Relaxed structures from a DFT study of Ru4Al13 (C2/m)

They can include metastable forms and reference structures, such as a clean host or a free molecule. Learned potentials proposed many of the starting structures, and made any amorphous part.

A crystal (Ru4Al13), relaxed in rev-vdW-DF2:
{"group": "C2/m", "cell": {"a": 17.641, "b": 4.188, "c": 7.853, "beta": 116.06}, "sites": [["Al", "2b", 0, 0.5, 0], ["Al", "4i", 0.0848, 0, 0.5664], ["Al", "4i", 0.0872, 0.5, 0.796], ["Al", "4i", 0.0894, 0.5, 0.3662], ["Al", "4i", 0.1299, 0, 0.1593], ["Al", "4i", 0.2045, 0, 0.9184], ["Al", "4i", 0.2408, 0.5, 0.3801], ["Ru", "4i", 0.0096, 0, 0.8071], ["Ru", "4i", 0.2051, 0.5, 0.7089]]}
